Relaxed structures from a DFT study of S substituting for Al at the (101)[010] symmetric tilt grain boundary in θ-CuAl2

They can include metastable forms and reference structures, such as a clean host or a free molecule. Learned potentials proposed many of the starting structures, and made any amorphous part.

A slab (Al111Cu56S), relaxed in r2SCAN with the first 28 atoms held:
168
Lattice="9.0021 -3.8423 0 6.0014 7.6847 0 0 0 38.04" pbc="T T F"
Cu 5.957 0.001 16.125
Cu 11.958 0.001 16.125
Cu 8.958 3.843 16.125
Cu 14.96 3.843 16.125
Al 8.061 -1.443 16.526
Al 5.061 2.399 16.526
Al 11.062 2.399 16.526
Al 8.061 6.241 16.526
Cu 6.03 -1.553 18.077
Al 4.078 0.04 18.078
Al 10.079 0.041 18.078
Al 1.004 0.894 18.084
Al 7.005 0.895 18.084
Cu 3.03 2.289 18.077
Cu 9.031 2.29 18.077
Al 7.079 3.883 18.078
Al 13.08 3.883 18.078
Al 4.005 4.737 18.084
Al 10.006 4.737 18.084
Cu 6.03 6.132 18.077
Al 8.042 -1.456 19.645
Al 5.041 2.386 19.645
Al 11.043 2.386 19.645
Al 8.042 6.228 19.645
Cu 5.951 -0.002 20.035
Cu 11.953 -0.001 20.035
Cu 8.952 3.841 20.035
Cu 14.954 3.84 20.035
Al 7.314 -2.097 6.496
Al 4.311 1.744 6.498
Al 10.316 1.748 6.497
Al 7.312 5.587 6.497
Cu 5.969 -0.025 6.761
Cu 11.97 -0.025 6.761
Cu 8.968 3.818 6.761
Cu 14.971 3.818 6.76
Al 3.99 -1.567 7.144
Al 9.993 -1.568 7.143
Al 6.99 2.276 7.146
Al 12.994 2.277 7.142
Al 2.008 -0.077 8.303
Al 8.011 -0.078 8.303
Al 5.009 3.765 8.304
Al 11.011 3.765 8.303
Cu 5.996 -1.619 8.652
Cu 2.995 2.224 8.653
Cu 8.997 2.224 8.652
Cu 5.996 6.066 8.653
Al 8.015 -3.143 9.005
Al 5.013 0.699 9.006
Al 11.015 0.7 9.005
Al 8.014 4.542 9.006
Al 3.954 -1.643 10.178
Al 9.955 -1.642 10.178
Al 6.955 2.2 10.179
Al 12.956 2.2 10.179
Cu 2.978 0.692 10.528
Cu 8.98 0.692 10.529
Cu 5.979 4.535 10.529
Cu 11.981 4.535 10.528
Al 6.944 -0.802 10.854
Al 3.943 3.041 10.855
Al 9.945 3.041 10.854
Al 6.943 6.884 10.855
Al 8.026 -3.154 12.046
Al 5.025 0.687 12.045
Al 11.027 0.688 12.044
Al 8.027 4.53 12.044
Cu 2.982 -0.811 12.395
Cu 8.984 -0.811 12.396
Cu 5.983 3.031 12.396
Cu 11.984 3.032 12.396
Al 2.025 1.538 12.721
Al 8.026 1.539 12.721
Al 5.024 5.381 12.721
Al 11.026 5.381 12.72
Al 6.939 -0.813 13.91
Al 3.938 3.029 13.909
Al 9.94 3.029 13.91
Al 6.939 6.871 13.908
Cu 8.982 -2.309 14.27
Cu 5.982 1.534 14.271
Cu 11.982 1.533 14.269
Cu 8.981 5.376 14.269
Al 3.948 0.021 14.59
Al 9.95 0.021 14.591
Al 6.95 3.864 14.591
Al 12.95 3.864 14.591
Al 2.083 1.532 15.719
Al 8.084 1.532 15.72
Al 5.082 5.376 15.718
Al 11.083 5.375 15.719
Al 2.078 1.534 20.449
Al 8.082 1.531 20.449
Al 5.076 5.372 20.447
Al 11.08 5.374 20.449
Al 3.946 0.024 21.572
Al 9.946 0.024 21.581
Al 6.941 3.871 21.572
Al 12.946 3.868 21.575
Cu 8.981 -2.308 21.895
Cu 5.983 1.533 21.889
Cu 11.979 1.528 21.9
Cu 8.977 5.374 21.888
Al 6.941 -0.812 22.248
Al 3.939 3.023 22.247
Al 9.938 3.031 22.251
Al 6.942 6.877 22.252
Al 2.029 1.533 23.436
Al 8.035 1.536 23.445
Al 5.034 5.378 23.428
Al 11.028 5.375 23.427
Cu 2.988 -0.822 23.768
Cu 8.978 -0.811 23.782
Cu 5.988 3.025 23.769
Cu 11.978 3.031 23.769
Al 8.016 -3.151 24.116
Al 5.027 0.688 24.105
Al 11.029 0.685 24.134
Al 8.036 4.523 24.115
Al 6.93 -0.803 25.31
Al 3.957 3.034 25.29
Al 9.931 3.02 25.327
Al 6.948 6.878 25.279
Cu 2.99 0.686 25.627
Cu 5.997 4.537 25.625
Cu 11.964 4.528 25.634
Cu 8.975 0.687 25.663
Al 3.928 -1.669 25.99
Al 9.961 -1.653 25.982
Al 6.951 2.194 25.997
Al 12.963 2.196 25.968
Al 8.023 -3.127 27.139
Al 11.034 0.702 27.146
Al 5.027 0.699 27.156
Al 8.026 4.51 27.202
Cu 5.967 -1.643 27.495
Cu 3.034 2.206 27.488
Cu 6.022 6.063 27.48
Cu 8.988 2.15 27.572
Al 2.052 -0.164 27.821
Al 5.058 3.712 27.815
Al 10.994 3.704 27.849
Al 8.017 -0.182 27.873
Al 10.027 -1.634 28.952
Al 12.994 2.266 28.96
Al 3.956 -1.668 29.067
Al 6.937 2.18 29.089
Cu 3.005 3.795 29.313
Cu 5.94 -0.083 29.365
Cu 8.96 3.641 29.448
Cu 5.983 7.629 29.361
Al 6.937 -2.391 29.67
Al 3.888 1.468 29.747
Al 6.977 5.286 29.695
Al 9.964 1.28 29.83
Al 1.948 -0.109 30.843
Al 4.97 3.854 30.787
Al 10.972 3.79 30.863
Cu 8.989 -2.243 31.202
Cu 12.096 1.604 31.156
Cu 5.827 1.593 31.303
Cu 8.986 5.309 31.282
Al 7.336 -0.226 31.388
Al 13.681 3.386 31.541
Al 4.56 -0.548 31.561
Al 7.518 3.356 31.581
S 9.515 -0.053 31.799

A slab (Al111Cu56S), relaxed in r2SCAN with the first 28 atoms held:
168
Lattice="9.0021 -3.8423 0 6.0014 7.6847 0 0 0 38.04" pbc="T T F"
Cu 5.957 0.001 16.125
Cu 11.958 0.001 16.125
Cu 8.958 3.843 16.125
Cu 14.96 3.843 16.125
Al 8.061 -1.443 16.526
Al 5.061 2.399 16.526
Al 11.062 2.399 16.526
Al 8.061 6.241 16.526
Cu 6.03 -1.553 18.077
Al 4.078 0.04 18.078
Al 10.079 0.041 18.078
Al 1.004 0.894 18.084
Al 7.005 0.895 18.084
Cu 3.03 2.289 18.077
Cu 9.031 2.29 18.077
Al 7.079 3.883 18.078
Al 13.08 3.883 18.078
Al 4.005 4.737 18.084
Al 10.006 4.737 18.084
Cu 6.03 6.132 18.077
Al 8.042 -1.456 19.645
Al 5.041 2.386 19.645
Al 11.043 2.386 19.645
Al 8.042 6.228 19.645
Cu 5.951 -0.002 20.035
Cu 11.953 -0.001 20.035
Cu 8.952 3.841 20.035
Cu 14.954 3.84 20.035
S 8.667 2.284 5.076
Al 7.309 -2.113 6.5
Al 10.093 1.346 6.537
Al 4.342 1.686 6.508
Al 7.379 5.723 6.489
Cu 9.024 3.895 6.694
Cu 5.959 -0.085 6.791
Cu 3.038 3.777 6.793
Cu 14.953 3.833 6.77
Al 7.129 2.121 6.871
Al 10.033 -1.582 7.124
Al 3.984 -1.542 7.203
Al 12.969 2.227 7.154
Al 5.168 3.696 8.209
Al 2.003 -0.056 8.344
Al 8.032 -0.088 8.31
Al 11.008 3.717 8.305
Cu 9.001 2.204 8.642
Cu 6.013 6.056 8.639
Cu 6.008 -1.638 8.673
Cu 3.039 2.219 8.667
Al 8.023 4.505 8.934
Al 8.025 -3.152 9.013
Al 5.035 0.684 9.049
Al 11.056 0.692 9.052
Al 3.938 -1.668 10.177
Al 9.964 -1.651 10.177
Al 6.981 2.191 10.183
Al 12.973 2.201 10.16
Cu 2.988 0.69 10.543
Cu 8.996 0.682 10.538
Cu 5.994 4.515 10.493
Cu 11.983 4.529 10.53
Al 9.945 3.03 10.848
Al 6.951 -0.803 10.861
Al 3.967 3.033 10.86
Al 6.942 6.876 10.86
Al 8.031 -3.16 12.044
Al 8.035 4.521 12.041
Al 5.034 0.682 12.055
Al 11.031 0.681 12.059
Cu 2.985 -0.823 12.396
Cu 8.985 -0.815 12.403
Cu 5.998 3.032 12.393
Cu 11.992 3.021 12.384
Al 2.024 1.525 12.723
Al 8.033 1.537 12.732
Al 5.039 5.376 12.708
Al 11.029 5.371 12.72
Al 6.938 -0.815 13.913
Al 3.944 3.033 13.9
Al 9.95 3.028 13.913
Al 6.948 6.866 13.915
Cu 8.983 -2.312 14.27
Cu 5.979 1.536 14.274
Cu 11.99 1.533 14.269
Cu 8.99 5.37 14.272
Al 3.946 0.02 14.592
Al 9.949 0.024 14.593
Al 6.952 3.866 14.587
Al 12.953 3.862 14.585
Al 2.081 1.533 15.72
Al 8.083 1.534 15.718
Al 5.085 5.376 15.717
Al 11.089 5.371 15.72
Al 8.079 1.534 20.45
Al 11.083 5.374 20.448
Al 2.078 1.533 20.451
Al 5.079 5.374 20.451
Al 3.95 0.027 21.579
Al 9.947 0.03 21.578
Al 6.946 3.867 21.572
Al 12.948 3.87 21.581
Cu 8.981 -2.308 21.896
Cu 5.984 1.532 21.893
Cu 11.984 1.535 21.895
Cu 8.983 5.374 21.893
Al 3.945 3.027 22.247
Al 6.938 -0.811 22.254
Al 9.945 3.029 22.253
Al 6.942 6.873 22.252
Al 2.03 1.532 23.433
Al 8.036 1.531 23.44
Al 5.034 5.378 23.435
Al 11.035 5.376 23.444
Cu 2.989 -0.821 23.771
Cu 8.981 -0.816 23.778
Cu 5.995 3.025 23.776
Cu 11.989 3.04 23.78
Al 8.032 -3.152 24.127
Al 5.037 0.68 24.113
Al 11.028 0.694 24.117
Al 8.045 4.52 24.119
Al 6.948 -0.804 25.338
Al 3.953 3.038 25.282
Al 9.956 3.033 25.325
Al 6.955 6.878 25.308
Cu 2.988 0.689 25.62
Cu 8.979 0.686 25.647
Cu 6.004 4.539 25.629
Cu 11.993 4.544 25.662
Al 9.939 -1.66 25.997
Al 3.957 -1.642 26.009
Al 6.95 2.187 26.004
Al 12.979 2.2 25.971
Al 11.058 0.702 27.093
Al 8.032 -3.142 27.209
Al 5.039 0.693 27.177
Al 8.039 4.525 27.188
Cu 3.006 2.202 27.467
Cu 9.009 2.186 27.523
Cu 6.013 6.031 27.511
Cu 6.006 -1.65 27.566
Al 2.034 -0.127 27.839
Al 5.069 3.681 27.825
Al 8.045 -0.148 27.886
Al 11.033 3.699 27.864
Al 3.951 -1.63 29.016
Al 9.986 -1.621 29.042
Al 13 2.218 29.029
Al 6.985 2.192 29.078
Cu 3.026 3.758 29.29
Cu 6.02 -0.083 29.419
Cu 8.983 3.703 29.422
Cu 6.018 7.566 29.392
Al 10.125 1.468 29.645
Al 3.997 1.432 29.673
Al 6.959 5.272 29.749
Al 7.101 -2.283 29.822
Al 2.101 -0.108 30.88
Al 11.028 3.81 30.909
Al 4.943 3.813 30.951
Cu 9.212 -2.446 31.312
Cu 5.951 1.517 31.274
Cu 11.995 1.469 31.271
Cu 9.045 5.317 31.273
Al 11.197 -0.977 31.498
Al 4.823 -0.725 31.514
Al 13.685 3.272 31.538
Al 7.565 3.355 31.57

A slab (Al111Cu56S), relaxed in r2SCAN with the first 28 atoms held:
168
Lattice="9.0021 -3.8423 0 6.0014 7.6847 0 0 0 38.04" pbc="T T F"
Cu 5.957 0.001 16.125
Cu 11.958 0.001 16.125
Cu 8.958 3.843 16.125
Cu 14.96 3.843 16.125
Al 8.061 -1.443 16.526
Al 5.061 2.399 16.526
Al 11.062 2.399 16.526
Al 8.061 6.241 16.526
Cu 6.03 -1.553 18.077
Al 4.078 0.04 18.078
Al 10.079 0.041 18.078
Al 1.004 0.894 18.084
Al 7.005 0.895 18.084
Cu 3.03 2.289 18.077
Cu 9.031 2.29 18.077
Al 7.079 3.883 18.078
Al 13.08 3.883 18.078
Al 4.005 4.737 18.084
Al 10.006 4.737 18.084
Cu 6.03 6.132 18.077
Al 8.042 -1.456 19.645
Al 5.041 2.386 19.645
Al 11.043 2.386 19.645
Al 8.042 6.228 19.645
Cu 5.951 -0.002 20.035
Cu 11.953 -0.001 20.035
Cu 8.952 3.841 20.035
Cu 14.954 3.84 20.035
Al 7.311 -2.099 6.497
Al 4.311 1.747 6.496
Al 10.313 1.745 6.498
Al 7.312 5.587 6.497
Cu 5.967 -0.025 6.761
Cu 11.968 -0.025 6.762
Cu 8.967 3.817 6.761
Cu 14.969 3.817 6.761
Al 3.989 -1.569 7.143
Al 9.99 -1.568 7.144
Al 6.989 2.274 7.145
Al 12.991 2.275 7.144
Al 2.008 -0.079 8.303
Al 8.008 -0.079 8.304
Al 5.008 3.764 8.304
Al 11.01 3.764 8.304
Cu 5.994 -1.62 8.653
Cu 2.993 2.223 8.653
Cu 8.995 2.223 8.653
Cu 5.995 6.065 8.652
Al 8.013 -3.144 9.005
Al 5.012 0.699 9.005
Al 11.014 0.699 9.007
Al 8.013 4.542 9.006
Al 3.952 -1.644 10.178
Al 9.954 -1.643 10.179
Al 6.953 2.199 10.179
Al 12.955 2.2 10.179
Cu 2.977 0.691 10.528
Cu 8.978 0.691 10.528
Cu 5.978 4.534 10.528
Cu 11.979 4.533 10.528
Al 6.943 -0.803 10.854
Al 3.943 3.039 10.854
Al 9.943 3.04 10.855
Al 6.942 6.882 10.855
Al 8.024 -3.155 12.045
Al 5.025 0.686 12.044
Al 11.026 0.687 12.044
Al 8.025 4.53 12.045
Cu 2.981 -0.811 12.396
Cu 8.982 -0.812 12.396
Cu 5.982 3.03 12.396
Cu 11.982 3.031 12.396
Al 2.023 1.538 12.72
Al 8.025 1.538 12.721
Al 5.023 5.38 12.72
Al 11.025 5.38 12.72
Al 6.937 -0.814 13.909
Al 3.937 3.029 13.909
Al 9.939 3.029 13.91
Al 6.937 6.87 13.908
Cu 8.981 -2.31 14.27
Cu 5.981 1.533 14.27
Cu 11.982 1.533 14.269
Cu 8.98 5.376 14.27
Al 3.948 0.021 14.591
Al 9.949 0.021 14.591
Al 6.947 3.864 14.592
Al 12.949 3.864 14.591
Al 2.081 1.534 15.719
Al 8.083 1.534 15.72
Al 5.08 5.376 15.72
Al 11.083 5.375 15.719
Al 2.081 1.534 20.449
Al 8.08 1.534 20.45
Al 5.081 5.372 20.448
Al 11.081 5.376 20.449
Al 3.95 0.027 21.578
Al 9.945 0.028 21.577
Al 6.945 3.867 21.578
Al 12.949 3.865 21.573
Cu 8.984 -2.309 21.892
Cu 5.986 1.533 21.897
Cu 11.982 1.529 21.893
Cu 8.982 5.374 21.894
Al 6.944 -0.81 22.251
Al 3.946 3.026 22.251
Al 9.94 3.026 22.252
Al 6.942 6.872 22.252
Al 2.033 1.533 23.435
Al 8.038 1.526 23.448
Al 5.036 5.372 23.429
Al 11.039 5.373 23.425
Cu 2.988 -0.82 23.772
Cu 8.989 -0.818 23.777
Cu 5.992 3.025 23.783
Cu 11.988 3.026 23.768
Al 8.036 -3.163 24.113
Al 5.037 0.681 24.116
Al 11.03 0.688 24.123
Al 8.053 4.513 24.124
Al 6.959 -0.817 25.308
Al 3.945 3.043 25.299
Al 9.955 3.01 25.337
Al 6.951 6.877 25.303
Cu 2.987 0.698 25.626
Cu 6.005 4.532 25.632
Cu 11.992 4.523 25.631
Cu 8.989 0.679 25.658
Al 3.964 -1.656 25.978
Al 9.947 -1.659 26.001
Al 6.964 2.178 25.993
Al 12.971 2.185 25.971
Al 5.026 0.687 27.143
Al 8.043 -3.17 27.183
Al 11.053 0.695 27.172
Al 8.059 4.515 27.166
Cu 6.015 -1.677 27.501
Cu 3.005 2.207 27.502
Cu 6.019 6.028 27.497
Cu 9.029 2.119 27.583
Al 2.029 -0.127 27.817
Al 5.012 3.726 27.841
Al 11.066 3.659 27.841
Al 8.062 -0.199 27.866
Al 3.926 -1.661 28.927
Al 6.912 2.207 28.939
Al 13.02 2.211 29.04
Al 9.995 -1.647 29.065
Cu 6.003 -0.144 29.315
Cu 9.016 3.681 29.361
Cu 2.99 3.752 29.372
Cu 6.049 7.542 29.392
Al 4.075 1.397 29.695
Al 6.976 5.217 29.732
Al 7.114 -2.344 29.767
Al 9.82 1.278 30.017
Al 2.153 -0.153 30.846
Al 11.075 3.735 30.814
Al 5.057 3.673 30.995
Cu 6.139 1.342 31.216
Cu 9.07 5.261 31.213
Cu 9.246 -2.495 31.33
Cu 12.093 1.424 31.262
Al 4.915 -0.898 31.42
Al 2.328 2.697 31.532
Al 7.808 3.207 31.547
Al 13.738 3.226 31.547
S 8.377 1.012 31.872
